Relaxed crystal structures

BeHPO4·H2O (Cc), relaxed in r2SCAN:
{"group": "Cc", "cell": {"a": 5.11, "b": 8.36, "c": 8.635, "beta": 100.98}, "sites": [["P", "4a", 0.777, 0.9364, 0.854], ["Be", "4a", 0.9521, 0.7957, 0.1609], ["O", "4a", 0.9748, 0.883, 0.9998], ["O", "4a", 0.8895, 0.0859, 0.7932], ["O", "4a", 0.2209, 0.693, 0.226], ["O", "4a", 0.5077, -0.0247, 0.9117], ["O", "4a", 0.6976, 0.6646, 0.1375], ["H", "4a", 0.3513, -0.0494, 0.8319], ["H", "4a", 0.5191, 0.6975, 0.1537], ["H", "4a", 0.6698, 0.5776, 0.0607]]}

LiH2PO4 (Fdd2), relaxed in r2SCAN:
{"group": "Fdd2", "cell": {"a": 9.235, "b": 9.346, "c": 6.74}, "sites": [["P", "8a", 0, 0, 0], ["Li", "8a", 0, 0, 0.6081], ["O", "16b", 0.1216, -0.0671, 0.1355], ["O", "16b", 0.0665, 0.1191, -0.1234], ["H", "16b", 0.2057, 0.0016, 0.1394]]}

H3PO4 (R3), relaxed in r2SCAN:
{"group": "R3", "cell": {"a": 5.524, "c": 9.933}, "sites": [["P", "3a", 0, 0, 0], ["O", "3a", 0, 0, 0.1533], ["O", "9b", 0.2874, 0.2318, -0.0519], ["H", "9b", 0.2964, 0.3891, -0.1057]]}

LiH2PO4 (P21), relaxed in r2SCAN:
{"group": "P2_1", "cell": {"a": 5.548, "b": 4.689, "c": 6.033, "beta": 104.93}, "sites": [["Li", "2a", 0.8085, 0.985, 0.2302], ["P", "2a", 0.8195, 0.9426, 0.7118], ["O", "2a", 0.6904, 0.8248, 0.9065], ["O", "2a", 0.676, 0.8474, 0.4764], ["O", "2a", 0.0909, 0.87, 0.7834], ["O", "2a", 0.2099, 0.7769, 0.2736], ["H", "2a", 0.2575, 0.1287, 1.0462], ["H", "2a", 0.3803, 0.8327, 0.3707]]}
